Relaxed structures from a DFT study of these cases:
- solid Ni(C10H20N3S2)2 (C10H20N3S2 has SMILES CCN(CC)C(=S)N=C([S-])N(CC)CC); molecular crystal, 2 formula units per primitive cell
- gaseous Ni(C10H20N3S2)2 (C10H20N3S2 has SMILES CCN(CC)C(=S)N=C([S-])N(CC)CC); 2 formula units per primitive cell

They can include metastable forms, forms that only their symmetry keeps from distorting, and reference structures, such as a clean host or a free molecule. Many lattices were held, and may come from another functional.

The crystal (Ni(C10H20N3S2)2), relaxed in rev-vdW-DF2 with the lattice free:
{"group": "P-1", "cell": {"a": 9.451, "b": 11.373, "c": 13.776, "alpha": 89.82, "beta": 89.76, "gamma": 66.91}, "sites": [["C", "2i", 0.008, 0.9318, 0.3011], ["C", "2i", 0.0521, 0.8868, 0.1969], ["C", "2i", 0.0619, 0.7703, 0.5008], ["C", "2i", 0.0738, 0.4626, 0.3439], ["C", "2i", 0.0894, 0.2328, 0.1901], ["C", "2i", 0.1667, 0.7618, 0.4143], ["C", "2i", 0.1912, 0.157, 0.1067], ["C", "2i", 0.1981, 0.3688, 0.2788], ["C", "2i", 0.2209, 0.9569, 0.3885], ["C", "2i", 0.2389, 0.152, 0.3392], ["C", "2i", 0.2533, 0.4071, 0.8222], ["C", "2i", 0.2693, 0.5806, 0.9123], ["C", "2i", 0.2871, 0.2208, 0.7167], ["C", "2i", 0.2965, 0.7751, 0.9773], ["C", "2i", 0.3362, 0.7548, 0.7407], ["C", "2i", 0.3786, 0.441, 0.6055], ["C", "2i", 0.3866, 0.0954, 0.7666], ["C", "2i", 0.4188, 0.7433, 0.056], ["C", "2i", 0.4283, 0.6738, 0.825], ["C", "2i", 0.4447, 0.3488, 0.6901], ["H", "2i", 0.0141, 0.1861, 0.2161], ["H", "2i", 0.0166, 0.33, 0.1656], ["H", "2i", 0.0415, 0.9634, 0.6956], ["H", "2i", 0.0415, 0.5266, 0.6803], ["H", "2i", 0.0515, 0.0822, 0.8491], ["H", "2i", 0.0605, 0.1854, 0.5192], ["H", "2i", 0.0792, 0.5575, 0.3406], ["H", "2i", 0.0793, 0.1012, 0.6704], ["H", "2i", 0.0828, 0.8272, 0.5593], ["H", "2i", 0.085, 0.6738, 0.5291], ["H", "2i", 0.0895, 0.4296, 0.4199], ["H", "2i", 0.1072, 0.7817, 0.192], ["H", "2i", 0.1193, 0.1495, 0.0462], ["H", "2i", 0.1315, 0.9275, 0.1677], ["H", "2i", 0.1507, 0.7002, 0.3571], ["H", "2i", 0.1643, 0.2453, 0.7318], ["H", "2i", 0.1825, 0.7953, 0.0094], ["H", "2i", 0.1895, 0.4076, 0.2046], ["H", "2i", 0.2541, 0.7159, 0.7135], ["H", "2i", 0.2634, 0.2055, 0.0785], ["H", "2i", 0.2659, 0.0603, 0.1312], ["H", "2i", 0.2712, 0.8541, 0.7641], ["H", "2i", 0.2879, 0.7191, 0.4369], ["H", "2i", 0.2898, 0.8608, 0.9363], ["H", "2i", 0.3012, 0.5354, 0.6325], ["H", "2i", 0.3042, 0.2111, 0.6373], ["H", "2i", 0.3133, 0.3519, 0.307], ["H", "2i", 0.3153, 0.4043, 0.5551], ["H", "2i", 0.3615, 0.0161, 0.7362], ["H", "2i", 0.3647, 0.1009, 0.8454], ["H", "2i", 0.3947, 0.8255, 0.1049], ["H", "2i", 0.4123, 0.7572, 0.6806], ["H", "2i", 0.4208, 0.6612, 0.0993], ["H", "2i", 0.4656, 0.2813, 0.9755], ["H", "2i", 0.4725, 0.4528, 0.5643], ["H", "2i", 0.4784, 0.7457, 0.3374], ["H", "2i", 0.4887, 0.6158, 0.2615], ["H", "2i", 0.4894, 0.2877, 0.147], ["H", "2i", 0.4903, 0.9274, 0.2463], ["H", "2i", 0.4943, 0.5748, 0.8019], ["N", "2i", 0.1381, 0.8851, 0.3687], ["N", "2i", 0.1815, 0.2464, 0.2718], ["N", "2i", 0.1989, 0.0529, 0.327], ["N", "2i", 0.2928, 0.5066, 0.8343], ["N", "2i", 0.3246, 0.3285, 0.7471], ["N", "2i", 0.3288, 0.6718, 0.9067], ["Ni", "1c", 0, 0.5, 0], ["Ni", "1f", 0.5, 0, 0.5], ["S", "2i", 0.1187, 0.3676, 0.8864], ["S", "2i", 0.1797, 0.5716, 0.0216], ["S", "2i", 0.3364, 0.9116, 0.4914], ["S", "2i", 0.3548, 0.1758, 0.429]]}

A free molecule (20 C, 40 H, 6 N, 1 Ni and 4 S atoms), relaxed in rev-vdW-DF2:
71
pbc="F F F"
H -4.839 0.955 3.306
H -5.59 -0.614 3.703
H -5.454 0.645 4.956
H -1.076 -3.084 3.653
H -2.324 -4.339 3.881
H -2.143 -3.037 5.085
H 1.17 5.517 2.806
H 1.306 3.774 3.162
H 0.314 4.828 4.209
H -3.661 4.731 2.272
H -4.574 4.108 3.669
H -4.101 3.005 2.344
H -1.17 -5.517 -2.806
H -1.306 -3.774 -3.162
H -0.314 -4.828 -4.209
H 3.661 -4.731 -2.272
H 4.574 -4.108 -3.669
H 4.101 -3.005 -2.344
H 4.839 -0.955 -3.306
H 5.59 0.614 -3.703
H 5.454 -0.645 -4.956
H 1.076 3.084 -3.653
H 2.324 4.339 -3.881
H 2.143 3.037 -5.085
H -3.673 -1.097 5.291
H -2.944 0.47 4.878
H -3.045 -2.666 2.149
H -4.126 -2.626 3.558
H -1.253 5.238 2.251
H -0.26 4.154 1.246
H -2.144 4.403 4.275
H -2.614 2.687 4.339
H 1.253 -5.238 -2.251
H 0.26 -4.154 -1.246
H 2.144 -4.403 -4.275
H 2.614 -2.687 -4.339
H 2.944 -0.47 -4.878
H 3.673 1.097 -5.291
H 3.045 2.666 -2.149
H 4.126 2.626 -3.558
N -2.065 1.054 2.768
N 2.065 -1.054 -2.768
S -1.198 -1.175 1.351
S 0.232 1.68 1.34
S -0.232 -1.68 -1.34
S 1.198 1.175 -1.351
C -2.058 -0.262 2.549
C -1.18 1.941 2.316
C 1.18 -1.941 -2.316
C 2.058 0.262 -2.549
N -2.872 -0.985 3.379
N -1.389 3.227 2.736
N 1.389 -3.227 -2.736
N 2.872 0.985 -3.379
C -4.947 0.192 4.089
C -2.099 -3.269 4.009
C 0.622 4.634 3.169
C -3.78 3.868 2.944
C -0.622 -4.634 -3.169
C 3.78 -3.868 -2.944
C 4.947 -0.192 -4.089
C 2.099 3.269 -4.009
C -3.573 -0.342 4.493
C -3.097 -2.42 3.22
C -0.587 4.359 2.276
C -2.474 3.544 3.668
C 0.587 -4.359 -2.276
C 2.474 -3.544 -3.668
C 3.573 0.342 -4.493
C 3.097 2.42 -3.22
Ni 0 0 0

A free molecule (20 C, 40 H, 6 N, 1 Ni and 4 S atoms), relaxed in rev-vdW-DF2:
71
pbc="F F F"
H -4.007 -3.549 -2.762
H -4.074 -5.098 -1.882
H -5.585 -4.295 -2.376
H -2.689 -2.927 2.577
H -2.769 -4.682 2.892
H -4.23 -3.807 2.367
H -3.887 3.949 -3.032
H -3.825 3.024 -1.508
H -5.154 2.75 -2.669
H -3.539 -0.402 -5.332
H -4.83 -1.599 -5.055
H -3.262 -1.762 -4.212
H 4.343 -4.096 2.033
H 4.124 -2.931 0.699
H 5.5 -2.757 1.825
H 3.852 -0.269 5.076
H 5.023 1.068 4.955
H 3.392 1.239 4.244
H 2.77 3.543 -2.28
H 4.135 4.566 -1.75
H 2.609 5.32 -2.276
H 3.511 3.365 3.198
H 4.998 4.354 3.116
H 3.44 5.042 2.594
H -5.173 -3.906 0.07
H -5.083 -2.374 -0.825
H -1.673 -4.221 0.678
H -3.191 -5.114 0.458
H -3.459 1.864 -4.345
H -2.166 2.115 -3.146
H -5.301 0.507 -3.753
H -5.015 -0.869 -2.658
H 3.858 -2.303 3.709
H 2.511 -2.449 2.553
H 5.561 -0.723 3.263
H 5.101 0.797 2.459
H 1.408 4.308 -0.314
H 2.748 5.345 0.225
H 4.914 2.692 1.229
H 4.855 4.356 0.607
N -3.086 -1.254 -1.413
N 3.068 1.231 1.4
S -1.007 -1.833 0.332
S -1.656 1.066 -0.903
S 1.794 -1.09 0.557
S 1.114 1.827 -0.49
C -2.533 -2.018 -0.472
C -2.773 0.006 -1.707
C 2.878 -0.087 1.469
C 2.488 2.072 0.541
N -3.26 -3.127 -0.131
N -3.486 0.551 -2.741
N 3.69 -0.739 2.358
N 3.066 3.311 0.474
C -4.562 -4.12 -2.006
C -3.138 -3.873 2.243
C -4.079 2.966 -2.576
C -4.012 -1.043 -4.572
C 4.438 -3.037 1.747
C 4.218 0.537 4.422
C 3.039 4.461 -1.739
C 4.047 4.123 2.612
C -4.597 -3.349 -0.687
C -2.765 -4.151 0.787
C -3.236 1.892 -3.265
C -4.544 -0.215 -3.403
C 3.568 -2.165 2.653
C 4.73 -0.017 3.094
C 2.504 4.411 -0.308
C 4.305 3.605 1.198
Ni 0.048 -0.012 -0.123
